Relaxed structures: P63/mmc Co(0001) on P42/nmc ZrO2(101)

9 cells of Co(0001) on 2 of ZrO2(101), with [2-1-10] along [010]; the film is strained by −1.3% and −2.8% in the plane and +2.3% along its normal. The learned potential PET-MAD placed the film on the substrate, for up to three pairs of terminations. DFT then relaxed up to 6 Å on each side of the interface, with the rest of the substrate held and the rest of the film rigid, and the same atoms of each slab alone.

The interface (Co54O56Zr28), relaxed in r2SCAN+rVV10:
138
Lattice="-7.1917 0 0 -3.5958 -6.3232 0 0 0 44.8" pbc="T T F"
O -5.413 -0.567 6.727
O -1.818 -0.567 6.727
O -7.19 -4.065 6.942
O -3.594 -4.065 6.942
Zr -8.994 -5.008 7.556
Zr -5.399 -5.008 7.556
Zr -7.173 -1.747 7.673
Zr -3.577 -1.747 7.673
O -5.387 -2.622 8.245
O -1.791 -2.622 8.245
O -7.2 -6.211 8.504
O -3.604 -6.211 8.504
O -8.995 -4.787 9.641
O -5.399 -4.787 9.641
O -7.187 -2.025 9.909
O -3.591 -2.025 9.909
Zr -5.392 -2.908 10.501
Zr -1.796 -2.908 10.501
Zr -7.19 -6.034 10.556
Zr -3.594 -6.034 10.556
O -5.393 -0.58 11.128
O -1.797 -0.58 11.128
O -7.193 -4.152 11.407
O -3.597 -4.152 11.407
O -5.394 -2.713 12.591
O -1.798 -2.713 12.591
O -7.192 -6.301 12.885
O -3.596 -6.301 12.885
Zr -7.192 -3.995 13.477
Zr -3.596 -3.995 13.477
Zr -5.394 -0.834 13.477
Zr -1.798 -0.834 13.477
O -8.99 -4.852 14.069
O -5.394 -4.852 14.069
O -7.192 -2.117 14.364
O -3.596 -2.117 14.364
O -5.394 -0.668 15.548
O -1.798 -0.668 15.548
O -7.192 -4.256 15.843
O -3.596 -4.256 15.843
Zr -8.99 -5.112 16.435
Zr -5.394 -5.112 16.435
Zr -7.192 -1.951 16.435
Zr -3.596 -1.951 16.435
O -5.394 -2.807 17.027
O -1.798 -2.807 17.027
O -7.192 -0.072 17.322
O -3.596 -0.072 17.322
O -8.99 -4.946 18.506
O -5.394 -4.946 18.506
O -7.192 -2.211 18.801
O -3.596 -2.211 18.801
Zr -7.192 -6.229 19.393
Zr -3.596 -6.229 19.393
Zr -5.394 -3.067 19.393
Zr -1.798 -3.067 19.393
O -5.394 -0.762 19.985
O -1.798 -0.762 19.985
O -7.192 -4.35 20.28
O -3.596 -4.35 20.28
O -1.816 -2.883 21.442
O -5.403 -2.882 21.483
O -3.648 -0.169 21.739
O -7.174 -0.148 21.744
Zr -7.21 -4.16 22.334
Zr -5.411 -1.009 22.301
Zr -3.641 -4.178 22.354
Zr -1.812 -0.97 22.374
O -5.438 -5.093 22.715
O -9.003 -4.986 23.009
O -7.301 -2.257 23.208
O -3.546 -2.274 23.245
O -5.459 -0.871 24.36
O -1.788 -0.727 24.539
O -3.761 -4.559 24.638
O -7.133 -4.373 24.671
Zr -9.057 -5.223 25.199
Zr -7.24 -2.078 25.24
Zr -3.666 -1.997 25.274
Zr -5.489 -5.202 25.562
O -1.895 -3.061 25.623
O -5.404 -2.939 25.958
O -3.83 -0.105 26.202
O -6.931 -0.27 26.367
Co -2.044 -3.092 27.654
Co -4.535 -3.081 27.942
Co -8.008 -5.232 27.978
Co -3.273 -5.194 27.977
Co -3.278 -0.952 28.005
Co -0.867 -0.948 27.991
Co -6.87 -3.123 28.105
Co -5.712 -0.964 28.057
Co -5.644 -5.174 28.178
Co -8.109 -3.792 29.93
Co -3.274 -3.775 29.882
Co -2.082 -1.708 29.916
Co -9.266 -5.891 29.955
Co -6.881 -5.911 30.014
Co -4.466 -5.916 30.014
Co -5.662 -3.778 30.04
Co -6.88 -1.679 29.987
Co -4.477 -1.689 29.962
Co -8.085 -5.16 32.047
Co -3.287 -5.154 32.028
Co -6.896 -3.058 32.046
Co -2.095 -3.058 32.043
Co -3.289 -0.957 32.045
Co -0.901 -0.955 32.05
Co -5.688 -0.947 32.041
Co -5.688 -5.167 32.058
Co -4.482 -3.056 32.053
Co -9.286 -5.881 34.033
Co -6.889 -5.881 34.033
Co -4.492 -5.881 34.033
Co -8.088 -3.773 34.033
Co -5.69 -3.773 34.033
Co -3.293 -3.773 34.033
Co -6.889 -1.665 34.033
Co -4.492 -1.665 34.033
Co -2.095 -1.665 34.033
Co -8.088 -5.178 36.08
Co -5.691 -5.178 36.08
Co -3.293 -5.178 36.08
Co -6.889 -3.071 36.08
Co -4.492 -3.071 36.08
Co -2.095 -3.071 36.08
Co -5.691 -0.963 36.08
Co -3.293 -0.963 36.08
Co -0.896 -0.963 36.08
Co -9.286 -5.881 38.127
Co -6.889 -5.881 38.127
Co -4.492 -5.881 38.127
Co -8.088 -3.773 38.127
Co -5.69 -3.773 38.127
Co -3.293 -3.773 38.127
Co -6.889 -1.665 38.127
Co -4.492 -1.665 38.127
Co -2.095 -1.665 38.127

The strained slab of P63/mmc Co(0001) alone (Co54), relaxed in r2SCAN+rVV10:
54
Lattice="-7.1917 0 0 -3.5958 -6.3232 0 0 0 24" pbc="T T F"
Co -8.172 -5.099 6.992
Co -5.775 -5.099 6.992
Co -3.378 -5.099 6.992
Co -6.973 -2.991 6.992
Co -4.576 -2.991 6.992
Co -2.179 -2.991 6.992
Co -5.775 -0.883 6.992
Co -3.377 -0.883 6.992
Co -0.98 -0.883 6.992
Co -9.371 -5.812 8.943
Co -6.974 -5.812 8.943
Co -4.577 -5.812 8.943
Co -8.173 -3.704 8.943
Co -5.775 -3.704 8.943
Co -3.378 -3.704 8.943
Co -6.974 -1.596 8.943
Co -4.577 -1.596 8.943
Co -2.179 -1.596 8.943
Co -8.17 -5.091 11.03
Co -5.773 -5.091 11.03
Co -3.375 -5.091 11.03
Co -6.971 -2.984 11.03
Co -4.574 -2.984 11.03
Co -2.177 -2.984 11.03
Co -5.773 -0.876 11.03
Co -3.375 -0.876 11.03
Co -0.978 -0.876 11.03
Co -9.37 -5.805 13.023
Co -6.973 -5.805 13.023
Co -4.576 -5.805 13.023
Co -8.172 -3.698 13.023
Co -5.774 -3.698 13.023
Co -3.377 -3.698 13.023
Co -6.973 -1.59 13.023
Co -4.576 -1.59 13.023
Co -2.179 -1.59 13.023
Co -8.172 -5.103 15.07
Co -5.775 -5.103 15.07
Co -3.377 -5.103 15.07
Co -6.973 -2.995 15.07
Co -4.576 -2.995 15.07
Co -2.179 -2.995 15.07
Co -5.775 -0.887 15.07
Co -3.377 -0.887 15.07
Co -0.98 -0.887 15.07
Co -9.37 -5.805 17.117
Co -6.973 -5.805 17.117
Co -4.576 -5.805 17.117
Co -8.172 -3.698 17.117
Co -5.774 -3.698 17.117
Co -3.377 -3.698 17.117
Co -6.973 -1.59 17.117
Co -4.576 -1.59 17.117
Co -2.179 -1.59 17.117
